Relaxed surfaces of SrSm2S2F4 (I4/mmm)

Miller indices refer to the conventional cell with roughly a = 4.0 Å, c = 19.7 Å. A slab's termination, or an adsorbate's site, needn't be the most stable one. Unless it was free, the lattice is the bulk crystal's, which may come from another functional.

A (217) slab (28 F, 14 S, 14 Sm and 7 Sr atoms), relaxed in r2SCAN:
63
Lattice="8.7846 0 0 0.8785 11.566 0 0 0 26.2047" pbc="T T F"
S 0.95 8.044 7.775
F 1.567 11.094 8.049
Sm 3.321 9.312 8.435
F 8.83 3.693 8.488
Sr 1.711 1.71 8.615
F 4.272 11.53 8.622
S 6.094 9.062 9.146
F 6.298 0.469 9.317
F 2.49 3.923 9.275
Sm 1.057 5.802 9.384
Sm 8.681 10.148 9.484
S 3.55 6.929 9.735
Sr 7.075 2.76 9.98
F 0.107 1.21 10.237
F 5.568 4.606 10.369
F 8.034 5.018 10.691
F 2.722 1.502 10.798
S 2.579 10.106 10.837
Sm 6.082 6.83 10.933
Sm 5.335 11.29 10.865
S 8.783 7.874 11.131
F 5.29 1.951 11.474
Sr 3.587 3.771 11.452
F 1.794 5.423 11.649
S 7.93 11.037 12.137
F 7.841 2.541 12.309
Sm 0.881 0.704 12.448
Sm 2.645 7.702 12.374
F 4.341 5.949 12.488
S 5.258 8.923 12.598
F 1.782 2.96 13.039
Sr 8.785 4.67 13.102
F 7.002 6.381 13.166
S 3.527 0.418 13.607
F 4.444 3.392 13.717
Sm 6.14 1.639 13.83
Sm 7.904 8.637 13.756
F 0.944 6.8 13.895
S 1.733 9.87 14.068
F 6.991 3.917 14.556
F 3.495 7.39 14.731
Sr 5.197 5.57 14.753
S 8.786 1.467 15.073
Sm 2.703 2.511 15.272
Sm 4.328 9.617 15.339
F 6.063 7.839 15.407
S 7.084 10.801 15.367
F 0.75 4.323 15.513
F 3.217 4.735 15.835
F 8.677 8.131 15.968
Sr 1.71 6.581 16.225
S 5.234 2.412 16.47
Sm 0.982 10.759 16.721
Sm 7.727 3.539 16.82
F 6.295 5.418 16.929
F 2.487 8.872 16.888
S 2.691 0.279 17.059
Sr 7.073 7.631 17.59
F 5.391 9.377 17.582
F 8.739 5.648 17.717
Sm 5.464 0.029 17.77
F 8.096 9.813 18.156
S 7.835 1.297 18.43

A (110) slab (16 F, 8 S, 8 Sm and 4 Sr atoms), relaxed in r2SCAN with the first 14 atoms held:
36
Lattice="5.5559 0 0 -2.7779 9.7959 0 0 0 26.5718" pbc="T T F"
Sr 2.778 0 11.897
Sm 0 3.051 11.897
S 2.778 3.889 11.897
S 0 5.907 11.897
Sm 2.778 6.744 11.897
F 1.389 1.478 13.286
F 4.167 1.478 13.286
F -1.389 8.318 13.286
F 1.389 8.318 13.286
Sr 0 0 14.675
Sm 2.778 3.051 14.675
S 0 3.889 14.675
S 2.778 5.907 14.675
Sm 0 6.744 14.675
F 2.185 1.426 8.03
F -0.593 8.37 8.03
Sr 0.385 0 8.892
S -0.048 3.789 9.028
S 2.73 6.007 9.028
Sm 2.756 3.154 9.262
Sm -0.022 6.642 9.262
F 4.165 1.466 10.421
F 1.387 8.33 10.421
F 1.314 1.481 10.601
F -1.464 8.315 10.601
F 4.092 1.481 15.971
F 1.314 8.315 15.971
F 1.387 1.466 16.151
F -1.391 8.33 16.151
Sm -0.022 3.154 17.31
Sm 2.756 6.642 17.31
S 2.73 3.789 17.544
S -0.048 6.007 17.544
Sr 3.163 0 17.679
F 4.963 1.426 18.542
F 2.185 8.37 18.542

A (101) slab (12 F, 6 S, 6 Sm and 3 Sr atoms), relaxed in r2SCAN:
27
Lattice="3.9286 0 0 -1.9643 9.9909 0 0 0 26.4348" pbc="T T F"
F 0 3.535 6.975
Sm 1.964 3.793 8.103
F 1.964 1.432 8.358
S 1.964 6.42 8.548
Sr 0 0.1 9.178
F 0 8.896 9.576
S 0 3.595 10.139
Sm 0 6.759 10.529
F 1.964 8.151 11.04
F 0 1.024 11.483
Sm 1.964 2.627 12.072
S 1.964 5.41 12.386
F 0 7.752 12.966
Sr 1.964 9.219 13.217
F 1.964 0.694 13.469
S 0 3.036 14.049
Sm 0 5.819 14.362
F 1.964 7.422 14.951
F 0 0.296 15.394
Sm 1.964 1.688 15.906
S 1.964 4.851 16.295
F 0 9.541 16.859
Sr 1.964 8.347 17.256
S 0 2.027 17.887
F 0 7.014 18.077
Sm 0 4.653 18.332
F 1.964 4.911 19.46

A (001) slab (8 F, 4 S, 4 Sm and 2 Sr atoms), relaxed in r2SCAN:
18
Lattice="3.9286 0 0 0 3.9286 0 0 0 33.0347" pbc="T T F"
S 0 0 7.646
Sm 1.964 1.964 8.573
F 1.964 0 10.147
F 0 1.964 10.147
Sr 0 0 11.62
F 1.964 0 13.098
F 0 1.964 13.098
Sm 1.964 1.964 14.672
S 0 0 15.508
S 1.964 1.964 17.526
Sm 0 0 18.363
F 1.964 0 19.937
F 0 1.964 19.937
Sr 1.964 1.964 21.415
F 1.964 0 22.887
F 0 1.964 22.887
Sm 0 0 24.461
S 1.964 1.964 25.389

A (3 1 10) slab (40 F, 20 S, 20 Sm and 10 Sr atoms), relaxed in r2SCAN:
90
Lattice="11.5993 0 0 0 12.4233 0 0 0 27.032" pbc="T T F"
S 3.538 0.06 7.818
F 0.464 0.409 8.1
F 7.93 11.805 8.485
Sm 2.074 2.231 8.721
Sr 9.798 1.154 8.766
S 2.848 8.663 8.827
F 11.379 2.975 8.999
F 11.356 9.281 9.03
Sm 5.747 0.166 9.428
Sm 1.522 11.044 9.369
F 7.516 1.726 9.471
F 7.156 8.176 9.59
Sr 8.989 9.925 9.694
S 2.091 4.931 9.762
F 10.649 5.756 9.983
S 4.431 2.493 10.073
F 10.48 11.785 10.118
Sm 0.76 7.456 10.354
Sm 4.972 8.789 10.507
F 6.638 10.592 10.505
Sr 8.319 6.264 10.728
F 6.585 4.595 10.93
S 1.338 1.167 11.016
F 9.896 1.879 11.056
F 9.806 8.133 11.105
S 3.742 11.224 11.078
Sm 11.557 3.808 11.327
Sm 4.312 4.866 11.544
F 5.927 6.922 11.572
F 6.096 0.626 11.749
Sr 7.571 2.571 11.773
S 0.671 9.941 11.917
F 9.265 4.371 11.984
S 3.03 7.458 12.073
F 9.146 10.556 12.086
Sm 10.838 12.414 12.461
Sm 3.717 1.248 12.593
F 5.365 9.371 12.837
F 5.345 3.011 12.905
S 11.592 6.239 12.899
Sr 6.975 11.212 13.021
S 2.301 3.706 13.093
F 8.458 6.765 13.099
F 8.525 0.674 13.173
Sm 10.214 8.684 13.432
Sm 3.005 9.951 13.6
S 10.919 2.506 13.939
F 4.694 5.538 13.859
F 4.761 11.869 13.933
Sr 6.245 7.423 14.011
F 7.874 3.201 14.127
S 1.627 12.396 14.133
F 7.854 9.264 14.195
Sm 9.502 4.964 14.439
Sm 2.381 6.221 14.571
F 4.073 8.079 14.946
F 3.954 1.84 15.048
S 10.19 11.177 14.959
S 0.949 8.694 15.115
Sr 5.648 3.641 15.259
F 7.123 5.586 15.284
Sm 8.908 1.346 15.488
F 7.292 11.713 15.46
Sm 1.662 2.404 15.705
F 3.413 10.502 15.928
F 3.324 4.333 15.976
S 0.282 5.045 16.016
S 9.478 7.411 15.954
F 6.634 1.617 16.102
Sr 4.9 12.371 16.304
F 6.582 8.043 16.527
Sm 8.248 9.846 16.525
Sm 0.86 11.179 16.678
F 2.739 6.85 16.914
F 2.57 0.455 17.049
S 8.788 3.719 16.959
S 11.128 1.28 17.27
Sr 4.23 8.71 17.338
F 6.064 10.459 17.442
F 5.703 4.486 17.561
Sm 7.473 6.046 17.604
Sm 0.098 7.591 17.663
F 1.841 3.236 18.033
F 1.864 9.354 18.002
S 10.371 9.972 18.205
Sm 11.145 3.981 18.311
Sr 3.421 5.058 18.266
F 5.29 6.83 18.547
F 1.156 5.803 18.932
S 9.682 6.152 19.214

A (103) slab (16 F, 8 S, 8 Sm and 4 Sr atoms), relaxed in r2SCAN:
36
Lattice="3.9286 0 0 -1.9643 11.4318 0 0 0 28.2823" pbc="T T F"
S 0 3.532 7.798
F 0 0.416 8.123
F 0 7.961 8.419
Sm 1.964 1.81 8.915
Sr 1.964 9.492 8.936
Sm 0 5.694 9.39
F 0 10.675 9.77
F 1.964 7.007 9.863
S 1.964 4.071 10.612
S 0 1.342 11.103
F 1.964 9.631 11.386
F 0 6.136 11.759
Sm 0 11.045 12.242
Sr 1.964 7.402 12.412
Sm 0 3.712 12.703
F 0 8.682 13.126
F 1.964 5.119 13.455
S 1.964 2.011 13.896
S 1.964 10.727 14.386
F 1.964 7.619 14.827
F 0 4.056 15.156
Sm 0 9.026 15.579
Sr 1.964 5.336 15.87
Sm 0 1.693 16.04
F 0 6.602 16.524
F 1.964 3.107 16.896
S 0 11.396 17.18
S 1.964 8.667 17.671
F 1.964 5.731 18.419
F 0 2.063 18.512
Sm 0 7.044 18.892
Sr 1.964 3.246 19.346
Sm 1.964 10.928 19.367
F 0 4.777 19.864
F 1.964 0.89 20.16
S 0 9.206 20.485

A (114) slab (20 F, 10 S, 10 Sm and 5 Sr atoms), relaxed in r2SCAN with the first 17 atoms held:
45
Lattice="5.5559 0 0 2.7779 11.2618 0 0 0 26.9473" pbc="T T F"
F 1.389 3.809 11.537
F 4.167 3.809 11.537
S 5.556 1.026 11.555
Sm 2.778 1.755 11.968
Sm 5.556 8.434 12.563
F 4.167 6.38 12.994
F 6.945 6.38 12.994
S 2.778 9.163 12.976
Sr 5.556 4.409 13.474
F 1.389 2.439 13.953
F 4.167 2.439 13.953
S 5.556 10.918 13.971
Sm 5.556 0.385 14.385
Sm 2.778 7.064 14.979
F 1.389 5.009 15.411
F 4.167 5.009 15.411
S 5.556 7.793 15.392
S 5.556 0.734 7.99
Sm 5.556 11.238 8.105
F 4.199 9.229 8.205
F 6.913 9.229 8.205
Sr 5.556 7.247 8.666
F 4.316 5.22 9.132
F 6.796 5.22 9.132
S 2.778 2.436 9.191
Sm 5.556 3.178 9.606
Sm 2.778 9.8 10.091
F 4.165 7.776 10.549
F 6.947 7.776 10.549
S 5.556 10.53 10.657
Sr 2.778 5.738 10.944
Sr 2.778 3.081 16.003
S 2.778 9.551 16.29
F 1.391 1.043 16.399
F 4.165 1.043 16.399
Sm 5.556 10.281 16.856
Sm 5.556 5.641 17.342
F 1.24 3.599 17.816
F 4.316 3.599 17.816
S 2.778 6.383 17.756
Sr 5.556 1.571 18.281
F 4.135 10.851 18.742
F 6.977 10.851 18.742
Sm 2.778 8.843 18.843
S 5.556 8.085 18.957

A (100) slab (24 F, 12 S, 12 Sm and 6 Sr atoms), relaxed in r2SCAN:
54
Lattice="3.9286 0 0 0 19.5918 0 0 0 25.2815" pbc="T T F"
F 1.964 7.059 6.817
F 1.964 12.533 6.817
S 0 3.767 7.632
S 0 15.825 7.632
Sr 0 0 7.752
Sm 0 6.37 7.8
Sm 0 13.222 7.8
F 1.964 1.328 7.933
F 1.964 18.264 7.933
F 0 8.459 8.938
F 0 11.133 8.938
Sm 1.964 3.024 9.496
Sr 1.964 9.796 9.486
Sm 1.964 16.568 9.496
F 0 1.465 9.734
F 0 18.127 9.734
S 1.964 5.999 9.789
S 1.964 13.593 9.789
F 1.964 8.391 11.509
F 1.964 11.201 11.509
S 0 3.873 11.618
S 0 15.719 11.618
Sr 0 0 11.694
F 1.964 1.468 11.748
F 1.964 18.124 11.748
Sm 0 6.69 11.807
Sm 0 12.901 11.807
Sm 1.964 3.106 13.475
F 0 8.328 13.533
F 0 11.264 13.533
Sm 1.964 16.486 13.475
Sr 1.964 9.796 13.588
S 1.964 5.923 13.663
S 1.964 13.669 13.663
F 0 1.405 13.772
F 0 18.187 13.772
S 0 3.797 15.493
F 1.964 8.331 15.547
F 1.964 11.261 15.547
S 0 15.795 15.493
Sr 0 0 15.796
Sm 0 6.772 15.785
Sm 0 12.82 15.785
F 1.964 1.337 16.344
F 1.964 18.255 16.344
F 0 8.468 17.349
F 0 11.124 17.349
Sm 1.964 3.426 17.481
Sr 1.964 9.796 17.53
Sm 1.964 16.166 17.481
S 1.964 6.029 17.649
S 1.964 13.563 17.649
F 0 2.737 18.464
F 0 16.855 18.464
